Relaxed structures from a DFT study of the etch step *OH + *OH → *O + H2O(g) (H2O forming from OH and a neighbouring OH; once the site has reacted with 2 HBr) on bare amorphous HfO2

They can include metastable forms and reference structures, such as a clean host or a free molecule. Learned potentials proposed many of the starting structures, and made any amorphous part.

A slab (H6Hf28O59), relaxed in r2SCAN+rVV10 with the first 49 atoms held:
93
Lattice="11.0452 0 0 -0.3012 10.8186 0 0 0 25" pbc="T T F"
H 3.936 6.808 6
O 4.147 7.473 6.655
H 0.503 1.544 7.021
H 2.618 3.776 7.005
O 1.034 0.885 7.479
O 1.971 3.436 7.627
H 6.892 8.544 7.691
O 1.544 9.102 7.87
O 9.528 8.735 8.066
Hf 3.057 7.979 8.209
H 4.377 10.627 8.22
O 2.018 6.307 8.3
O 4.565 9.685 8.312
O 6.901 8.257 8.61
Hf -0.088 9.996 8.559
O 10.165 4.413 8.75
Hf 2.333 1.742 8.914
O 4.261 1.958 8.916
Hf 1.026 4.792 8.981
H 6.879 6.044 8.958
O 9.872 0.572 9.287
O 6.962 5.309 9.578
O 7.571 2.533 9.751
Hf 8.725 8.243 9.782
O 1.72 0.124 9.932
Hf 5.617 9.168 10.042
O 1.548 3.061 10.13
Hf 8.717 4.309 10.109
O 3.958 7.954 10.117
Hf 5.618 2.347 10.356
O 9.403 6.454 10.389
O 10.53 9.066 10.431
O 5.564 0.263 10.567
Hf 8.797 1.012 10.78
O 7.66 9.826 10.836
O 0.983 5.385 10.872
O 5.046 4.194 10.951
O 6.887 7.56 10.973
O 9.74 2.813 11.216
Hf 6.206 5.764 11.69
O 1.466 8.172 11.661
Hf 0.733 10.249 11.7
Hf -0.152 6.857 11.828
Hf 0.517 3.438 11.92
O 7.726 4.499 11.956
O 4.279 2.079 12.061
O 6.846 1.814 12.203
Hf 3.387 7.977 12.179
O 5.192 9.052 12.168
O 9.956 0.18 12.289
O 4.14 6.128 12.336
O 0.998 1.497 12.383
O 2.831 10.187 12.49
Hf 5.105 0.28 12.63
O 10.293 5.05 12.594
Hf 3.98 3.96 12.727
Hf 7.379 8.724 12.753
O 9.425 8.085 12.855
O 2.004 4.173 13.183
O 6.751 6.898 13.415
O 5.725 4.438 13.636
O 6.656 10.437 13.587
Hf 7.403 3.09 13.654
O 0.485 9.911 13.782
O 0.496 6.808 13.896
Hf 10.748 1.032 14.032
O -0.079 3.122 14.178
O 3.054 8.139 14.265
O 8.749 1.655 14.408
O 4.43 0.326 14.508
O 3.765 2.969 14.557
Hf 10.317 5.108 14.578
O 8.347 4.689 14.701
Hf 10.236 8.568 14.809
O 7.924 8.665 14.943
Hf 2.338 10.183 14.909
O 1.537 1.279 15.126
Hf 1.894 3.319 15.05
O 6.268 2.476 15.2
Hf 7.537 6.521 15.204
Hf 1.965 6.803 15.289
Hf 7.639 10.775 15.277
O 9.676 10.442 15.451
O 3.356 5.312 15.561
O 9.549 6.765 15.612
Hf 5.044 4.179 15.799
O 0.854 4.963 15.828
O 0.991 8.444 15.934
Hf 4.919 1.069 16.335
O 6.239 5.717 16.356
O 6.633 0.134 16.695
O 3.105 10.614 16.669
O 4.482 2.853 17.143

A slab (BrH7Hf28O59), relaxed in r2SCAN+rVV10 with the first 49 atoms held:
95
Lattice="11.0452 0 0 -0.3012 10.8186 0 0 0 25" pbc="T T F"
H 3.936 6.808 6
O 4.147 7.473 6.655
H 0.503 1.544 7.021
H 2.618 3.776 7.005
O 1.034 0.885 7.479
O 1.971 3.436 7.627
H 6.892 8.544 7.691
O 1.544 9.102 7.87
O 9.528 8.735 8.066
Hf 3.057 7.979 8.209
H 4.377 10.627 8.22
O 2.018 6.307 8.3
O 4.565 9.685 8.312
O 6.901 8.257 8.61
Hf -0.088 9.996 8.559
O 10.165 4.413 8.75
Hf 2.333 1.742 8.914
O 4.261 1.958 8.916
Hf 1.026 4.792 8.981
H 6.879 6.044 8.958
O 9.872 0.572 9.287
O 6.962 5.309 9.578
O 7.571 2.533 9.751
Hf 8.725 8.243 9.782
O 1.72 0.124 9.932
Hf 5.617 9.168 10.042
O 1.548 3.061 10.13
Hf 8.717 4.309 10.109
O 3.958 7.954 10.117
Hf 5.618 2.347 10.356
O 9.403 6.454 10.389
O 10.53 9.066 10.431
O 5.564 0.263 10.567
Hf 8.797 1.012 10.78
O 7.66 9.826 10.836
O 0.983 5.385 10.872
O 5.046 4.194 10.951
O 6.887 7.56 10.973
O 9.74 2.813 11.216
Hf 6.206 5.764 11.69
O 1.466 8.172 11.661
Hf 0.733 10.249 11.7
Hf -0.152 6.857 11.828
Hf 0.517 3.438 11.92
O 7.726 4.499 11.956
O 4.279 2.079 12.061
O 6.846 1.814 12.203
Hf 3.387 7.977 12.179
O 5.192 9.052 12.168
O 9.834 0.151 12.339
O 0.885 1.434 12.329
O 4.143 6.113 12.264
O 2.829 10.174 12.522
Hf 5.109 0.282 12.645
O 10.33 5.017 12.608
Hf 3.993 4.071 12.676
Hf 7.385 8.725 12.744
O 9.404 8.049 12.831
O 2.113 3.668 13.139
O 6.736 6.875 13.4
O 5.715 4.356 13.649
O 6.637 10.427 13.591
Hf 7.431 3.065 13.659
O 0.46 9.88 13.73
O 0.472 6.786 13.898
Hf 10.712 1.009 14.028
O 10.938 3.101 14.241
O 3.12 8.091 14.233
O 4.395 0.39 14.519
O 8.696 1.638 14.469
Hf 10.374 5.114 14.6
O 8.363 4.694 14.67
O 3.439 4.91 14.798
Hf 10.282 8.515 14.787
O 7.911 8.624 14.919
Hf 2.301 10.108 14.862
O 1.532 1.184 15.038
Hf 1.926 3.24 15.106
O 6.162 2.509 15.178
Hf 7.554 6.52 15.181
Hf 7.637 10.71 15.282
Hf 2.138 6.764 15.414
O 9.681 10.394 15.436
O 9.562 6.743 15.648
Hf 5.103 4.164 15.761
O 0.988 4.927 15.804
O 1.039 8.47 15.818
O 3.606 2.693 16.059
O 6.164 5.767 16.27
Hf 4.821 0.972 16.397
O 6.579 0.053 16.63
O 3.099 10.483 16.666
O 3.156 6.724 17.045
H 3.471 7.285 17.754
Br 5.587 2.995 18.237

A slab (BrH7Hf28O59), relaxed in r2SCAN+rVV10 with the first 49 atoms held:
95
Lattice="11.0452 0 0 -0.3012 10.8186 0 0 0 25" pbc="T T F"
H 3.936 6.808 6
O 4.147 7.473 6.655
H 0.503 1.544 7.021
H 2.618 3.776 7.005
O 1.034 0.885 7.479
O 1.971 3.436 7.627
H 6.892 8.544 7.691
O 1.544 9.102 7.87
O 9.528 8.735 8.066
Hf 3.057 7.979 8.209
H 4.377 10.627 8.22
O 2.018 6.307 8.3
O 4.565 9.685 8.312
O 6.901 8.257 8.61
Hf -0.088 9.996 8.559
O 10.165 4.413 8.75
Hf 2.333 1.742 8.914
O 4.261 1.958 8.916
Hf 1.026 4.792 8.981
H 6.879 6.044 8.958
O 9.872 0.572 9.287
O 6.962 5.309 9.578
O 7.571 2.533 9.751
Hf 8.725 8.243 9.782
O 1.72 0.124 9.932
Hf 5.617 9.168 10.042
O 1.548 3.061 10.13
Hf 8.717 4.309 10.109
O 3.958 7.954 10.117
Hf 5.618 2.347 10.356
O 9.403 6.454 10.389
O 10.53 9.066 10.431
O 5.564 0.263 10.567
Hf 8.797 1.012 10.78
O 7.66 9.826 10.836
O 0.983 5.385 10.872
O 5.046 4.194 10.951
O 6.887 7.56 10.973
O 9.74 2.813 11.216
Hf 6.206 5.764 11.69
O 1.466 8.172 11.661
Hf 0.733 10.249 11.7
Hf -0.152 6.857 11.828
Hf 0.517 3.438 11.92
O 7.726 4.499 11.956
O 4.279 2.079 12.061
O 6.846 1.814 12.203
Hf 3.387 7.977 12.179
O 5.192 9.052 12.168
O 9.916 0.153 12.294
O 4.128 6.111 12.347
O 0.953 1.481 12.353
O 2.833 10.203 12.493
Hf 5.123 0.272 12.614
O 10.307 5.04 12.592
Hf 7.39 8.718 12.742
Hf 3.959 3.939 12.761
O 9.414 8.064 12.851
O 2.013 4.096 13.2
O 6.757 6.897 13.414
O 6.663 10.423 13.588
Hf 7.416 3.093 13.67
O 5.71 4.456 13.682
O 0.478 9.875 13.744
O 0.509 6.846 13.872
Hf 10.717 1.008 14.003
O 10.938 3.093 14.238
O 3.082 8.177 14.232
O 8.717 1.634 14.404
O 4.452 0.374 14.479
Hf 10.379 5.118 14.564
O 8.386 4.696 14.67
O 3.736 3.045 14.769
Hf 10.278 8.564 14.796
O 7.953 8.659 14.939
Hf 2.351 10.175 14.874
O 1.53 1.161 15.009
O 6.278 2.542 15.241
Hf 1.81 3.167 15.204
Hf 7.621 6.542 15.181
Hf 2.021 6.828 15.293
Hf 7.651 10.746 15.271
O 9.689 10.436 15.44
O 9.61 6.763 15.619
O 0.973 5.041 15.712
O 3.588 5.61 15.687
Hf 5.116 4.36 15.776
O 1.048 8.487 15.911
Hf 4.942 1.109 16.275
O 6.376 5.768 16.4
O 6.587 0.115 16.64
O 3.145 10.684 16.634
O 4.813 2.974 17.35
Br 1.71 2.829 17.796
H 4.003 3.084 17.883

A slab (BrH7Hf28O59), relaxed in r2SCAN+rVV10 with the first 49 atoms held:
95
Lattice="11.0452 0 0 -0.3012 10.8186 0 0 0 25" pbc="T T F"
H 3.936 6.808 6
O 4.147 7.473 6.655
H 0.503 1.544 7.021
H 2.618 3.776 7.005
O 1.034 0.885 7.479
O 1.971 3.436 7.627
H 6.892 8.544 7.691
O 1.544 9.102 7.87
O 9.528 8.735 8.066
Hf 3.057 7.979 8.209
H 4.377 10.627 8.22
O 2.018 6.307 8.3
O 4.565 9.685 8.312
O 6.901 8.257 8.61
Hf -0.088 9.996 8.559
O 10.165 4.413 8.75
Hf 2.333 1.742 8.914
O 4.261 1.958 8.916
Hf 1.026 4.792 8.981
H 6.879 6.044 8.958
O 9.872 0.572 9.287
O 6.962 5.309 9.578
O 7.571 2.533 9.751
Hf 8.725 8.243 9.782
O 1.72 0.124 9.932
Hf 5.617 9.168 10.042
O 1.548 3.061 10.13
Hf 8.717 4.309 10.109
O 3.958 7.954 10.117
Hf 5.618 2.347 10.356
O 9.403 6.454 10.389
O 10.53 9.066 10.431
O 5.564 0.263 10.567
Hf 8.797 1.012 10.78
O 7.66 9.826 10.836
O 0.983 5.385 10.872
O 5.046 4.194 10.951
O 6.887 7.56 10.973
O 9.74 2.813 11.216
Hf 6.206 5.764 11.69
O 1.466 8.172 11.661
Hf 0.733 10.249 11.7
Hf -0.152 6.857 11.828
Hf 0.517 3.438 11.92
O 7.726 4.499 11.956
O 4.279 2.079 12.061
O 6.846 1.814 12.203
Hf 3.387 7.977 12.179
O 5.192 9.052 12.168
O 9.945 0.177 12.287
O 4.161 6.139 12.325
O 0.989 1.487 12.373
O 2.828 10.198 12.513
Hf 5.133 0.301 12.624
O 10.328 5.071 12.629
Hf 7.35 8.722 12.745
Hf 4 3.966 12.752
O 9.396 8.079 12.816
O 2.022 4.111 13.143
O 6.741 6.892 13.418
Hf 7.446 3.104 13.639
O 5.766 4.416 13.63
O 6.671 10.45 13.57
O 0.466 9.89 13.759
Hf 10.741 1.03 14.023
O 0.469 6.882 14.002
O -0.072 3.126 14.174
O 3.001 8.141 14.279
O 8.754 1.659 14.406
O 4.489 0.275 14.503
O 3.796 2.858 14.537
Hf 10.384 5.158 14.616
O 8.396 4.703 14.687
Hf 10.144 8.553 14.732
Hf 2.357 10.186 14.815
O 7.926 8.663 14.908
Hf 1.922 3.261 15.004
O 1.528 1.249 15.091
O 6.315 2.484 15.213
O 3.456 5.244 15.179
Hf 7.535 6.488 15.202
Hf 7.627 10.791 15.272
Hf 2.153 6.7 15.436
O 9.657 10.437 15.437
O 9.534 6.786 15.662
Hf 5.092 4.119 15.765
O 0.954 4.926 15.818
O 0.939 8.632 15.96
Hf 4.885 1.044 16.33
O 6.248 5.668 16.347
O 3.057 10.624 16.622
O 6.614 0.123 16.686
H 0.994 8.808 16.91
O 4.431 2.844 17.107
Br 2.855 7.07 17.847

A slab (Br2H8Hf28O59), relaxed in r2SCAN+rVV10 with the first 49 atoms held:
97
Lattice="11.0452 0 0 -0.3012 10.8186 0 0 0 25" pbc="T T F"
H 3.936 6.808 6
O 4.147 7.473 6.655
H 0.503 1.544 7.021
H 2.618 3.776 7.005
O 1.034 0.885 7.479
O 1.971 3.436 7.627
H 6.892 8.544 7.691
O 1.544 9.102 7.87
O 9.528 8.735 8.066
Hf 3.057 7.979 8.209
H 4.377 10.627 8.22
O 2.018 6.307 8.3
O 4.565 9.685 8.312
O 6.901 8.257 8.61
Hf -0.088 9.996 8.559
O 10.165 4.413 8.75
Hf 2.333 1.742 8.914
O 4.261 1.958 8.916
Hf 1.026 4.792 8.981
H 6.879 6.044 8.958
O 9.872 0.572 9.287
O 6.962 5.309 9.578
O 7.571 2.533 9.751
Hf 8.725 8.243 9.782
O 1.72 0.124 9.932
Hf 5.617 9.168 10.042
O 1.548 3.061 10.13
Hf 8.717 4.309 10.109
O 3.958 7.954 10.117
Hf 5.618 2.347 10.356
O 9.403 6.454 10.389
O 10.53 9.066 10.431
O 5.564 0.263 10.567
Hf 8.797 1.012 10.78
O 7.66 9.826 10.836
O 0.983 5.385 10.872
O 5.046 4.194 10.951
O 6.887 7.56 10.973
O 9.74 2.813 11.216
Hf 6.206 5.764 11.69
O 1.466 8.172 11.661
Hf 0.733 10.249 11.7
Hf -0.152 6.857 11.828
Hf 0.517 3.438 11.92
O 7.726 4.499 11.956
O 4.279 2.079 12.061
O 6.846 1.814 12.203
Hf 3.387 7.977 12.179
O 5.192 9.052 12.168
O 9.912 0.151 12.292
O 0.942 1.471 12.327
O 4.154 6.135 12.324
O 2.814 10.227 12.545
Hf 5.169 0.314 12.643
O 10.328 5.057 12.623
Hf 7.356 8.721 12.736
Hf 3.987 3.954 12.802
O 9.383 8.067 12.805
O 2.031 4.047 13.174
O 6.747 6.895 13.417
Hf 7.486 3.128 13.606
O 5.781 4.415 13.641
O 6.687 10.45 13.571
O 0.464 9.843 13.71
Hf 10.724 1.022 13.99
O 0.464 6.908 13.96
O -0.079 3.102 14.227
O 3.004 8.164 14.242
O 8.749 1.654 14.385
O 4.513 0.202 14.54
Hf 10.416 5.16 14.605
O 3.793 2.865 14.724
O 8.41 4.716 14.688
Hf 10.163 8.543 14.71
Hf 2.342 10.174 14.695
O 1.559 1.133 14.929
O 7.949 8.668 14.904
O 6.333 2.49 15.141
Hf 1.864 3.147 15.175
O 3.591 5.374 15.161
Hf 7.587 6.523 15.193
Hf 7.665 10.788 15.262
Hf 2.191 6.698 15.421
O 9.688 10.438 15.415
O 1.014 5.014 15.727
O 9.579 6.796 15.663
Hf 5.162 4.244 15.781
O 0.985 8.7 15.918
Hf 5.037 1.256 16.249
O 6.31 5.769 16.38
O 3.334 0.002 16.674
O 6.651 0.197 16.665
H 1.019 8.791 16.88
O 4.823 2.957 17.215
H 2.668 0.38 17.271
Br 1.511 2.624 17.698
Br 2.858 7.161 17.829

A slab (Br2H6Hf28O58), relaxed in r2SCAN+rVV10 with the first 49 atoms held:
94
Lattice="11.0452 0 0 -0.3012 10.8186 0 0 0 25" pbc="T T F"
H 3.94 6.81 6
O 4.15 7.47 6.65
H 0.5 1.54 7.02
H 2.62 3.78 7.01
O 1.03 0.89 7.48
O 1.97 3.44 7.63
H 6.89 8.54 7.69
O 1.54 9.1 7.87
O 9.53 8.74 8.07
Hf 3.06 7.98 8.21
H 4.38 10.63 8.22
O 2.02 6.31 8.3
O 4.56 9.68 8.31
O 6.9 8.26 8.61
Hf -0.09 10 8.56
O 10.17 4.41 8.75
Hf 2.33 1.74 8.91
O 4.26 1.96 8.92
Hf 1.03 4.79 8.98
H 6.88 6.04 8.96
O 9.87 0.57 9.29
O 6.96 5.31 9.58
O 7.57 2.53 9.75
Hf 8.72 8.24 9.78
O 1.72 0.12 9.93
Hf 5.62 9.17 10.04
O 1.55 3.06 10.13
Hf 8.72 4.31 10.11
O 3.96 7.95 10.12
Hf 5.62 2.35 10.36
O 9.4 6.45 10.39
O 10.53 9.07 10.43
O 5.56 0.26 10.57
Hf 8.8 1.01 10.78
O 7.66 9.83 10.84
O 0.98 5.39 10.87
O 5.05 4.19 10.95
O 6.89 7.56 10.97
O 9.74 2.81 11.22
Hf 6.21 5.76 11.69
O 1.47 8.17 11.66
Hf 0.73 10.25 11.7
Hf -0.15 6.86 11.83
Hf 0.52 3.44 11.92
O 7.73 4.5 11.96
O 4.28 2.08 12.06
O 6.85 1.81 12.2
Hf 3.39 7.98 12.18
O 5.19 9.05 12.17
O 9.941 0.148 12.284
O 0.972 1.474 12.348
O 4.136 6.123 12.344
O 10.304 5.033 12.591
O 2.826 10.214 12.578
Hf 5.144 0.305 12.686
Hf 7.38 8.723 12.748
Hf 3.972 3.951 12.774
O 9.407 8.063 12.838
O 2.019 4.102 13.179
O 6.761 6.906 13.41
Hf 7.465 3.127 13.609
O 6.646 10.429 13.618
O 5.743 4.466 13.665
O 0.479 9.849 13.71
O 0.501 6.844 13.868
Hf 10.744 1.014 13.995
O -0.073 3.082 14.237
O 3.061 8.148 14.212
O 8.763 1.643 14.358
O 4.405 0.341 14.615
Hf 10.401 5.111 14.564
O 8.412 4.691 14.678
Hf 2.307 10.106 14.721
O 3.756 3.11 14.757
Hf 10.259 8.542 14.786
O 7.974 8.669 14.938
O 1.587 1.109 14.995
O 6.31 2.469 15.088
Hf 1.833 3.137 15.23
Hf 7.636 6.538 15.177
Hf 2.018 6.816 15.33
Hf 7.709 10.781 15.269
O 9.729 10.441 15.421
O 9.629 6.758 15.625
O 1.003 5.035 15.696
Hf 5.099 4.41 15.847
O 3.6 5.703 15.771
O 1.033 8.511 15.868
Hf 5.166 1.34 16.296
O 6.413 5.808 16.416
O 6.781 0.304 16.716
O 4.937 3.041 17.237
Br 3.18 10.26 17.339
Br 1.645 2.774 17.736

A slab (Br2H6Hf28O58), relaxed in r2SCAN+rVV10 with the first 49 atoms held:
94
Lattice="11.0452 0 0 -0.3012 10.8186 0 0 0 25" pbc="T T F"
H 3.936 6.808 6
O 4.147 7.473 6.655
H 0.503 1.544 7.021
H 2.618 3.776 7.005
O 1.034 0.885 7.479
O 1.971 3.436 7.627
H 6.892 8.544 7.691
O 1.544 9.102 7.87
O 9.528 8.735 8.066
Hf 3.057 7.979 8.209
H 4.377 10.627 8.22
O 2.018 6.307 8.3
O 4.565 9.685 8.312
O 6.901 8.257 8.61
Hf -0.088 9.996 8.559
O 10.165 4.413 8.75
Hf 2.333 1.742 8.914
O 4.261 1.958 8.916
Hf 1.026 4.792 8.981
H 6.879 6.044 8.958
O 9.872 0.572 9.287
O 6.962 5.309 9.578
O 7.571 2.533 9.751
Hf 8.725 8.243 9.782
O 1.72 0.124 9.932
Hf 5.617 9.168 10.042
O 1.548 3.061 10.13
Hf 8.717 4.309 10.109
O 3.958 7.954 10.117
Hf 5.618 2.347 10.356
O 9.403 6.454 10.389
O 10.53 9.066 10.431
O 5.564 0.263 10.567
Hf 8.797 1.012 10.78
O 7.66 9.826 10.836
O 0.983 5.385 10.872
O 5.046 4.194 10.951
O 6.887 7.56 10.973
O 9.74 2.813 11.216
Hf 6.206 5.764 11.69
O 1.466 8.172 11.661
Hf 0.733 10.249 11.7
Hf -0.152 6.857 11.828
Hf 0.517 3.438 11.92
O 7.726 4.499 11.956
O 4.279 2.079 12.061
O 6.846 1.814 12.203
Hf 3.387 7.977 12.179
O 5.192 9.052 12.168
O 9.931 0.172 12.295
O 4.165 6.141 12.287
O 0.978 1.475 12.361
O 10.324 5.043 12.615
O 2.812 10.196 12.571
Hf 5.121 0.293 12.666
Hf 7.39 8.728 12.745
Hf 4.019 3.98 12.765
O 9.425 8.074 12.844
O 2.043 4.023 13.133
O 6.778 6.906 13.409
Hf 7.486 3.152 13.61
O 5.79 4.463 13.606
O 6.66 10.442 13.595
O 0.476 9.911 13.716
O 0.507 6.819 13.935
Hf 10.747 1.039 14.017
O -0.055 3.111 14.193
O 3.082 8.13 14.25
O 8.743 1.654 14.391
O 4.436 0.212 14.609
O 3.871 2.833 14.594
Hf 10.424 5.14 14.606
O 8.429 4.729 14.673
Hf 2.272 10.059 14.75
Hf 10.288 8.544 14.802
O 7.956 8.666 14.942
Hf 1.96 3.236 15.005
O 3.451 5.288 14.957
O 1.571 1.216 15.08
O 6.362 2.701 15.248
Hf 7.623 6.557 15.185
Hf 7.693 10.764 15.266
Hf 2.117 6.763 15.444
O 9.723 10.446 15.428
Hf 5.073 4.387 15.743
O 9.623 6.778 15.669
O 1.009 4.912 15.803
O 1.049 8.593 15.796
Hf 5.053 1.398 16.158
O 6.294 5.84 16.344
O 6.689 0.37 16.617
O 4.487 3.079 17.086
Br 2.996 10.586 17.399
Br 3.107 6.809 17.779
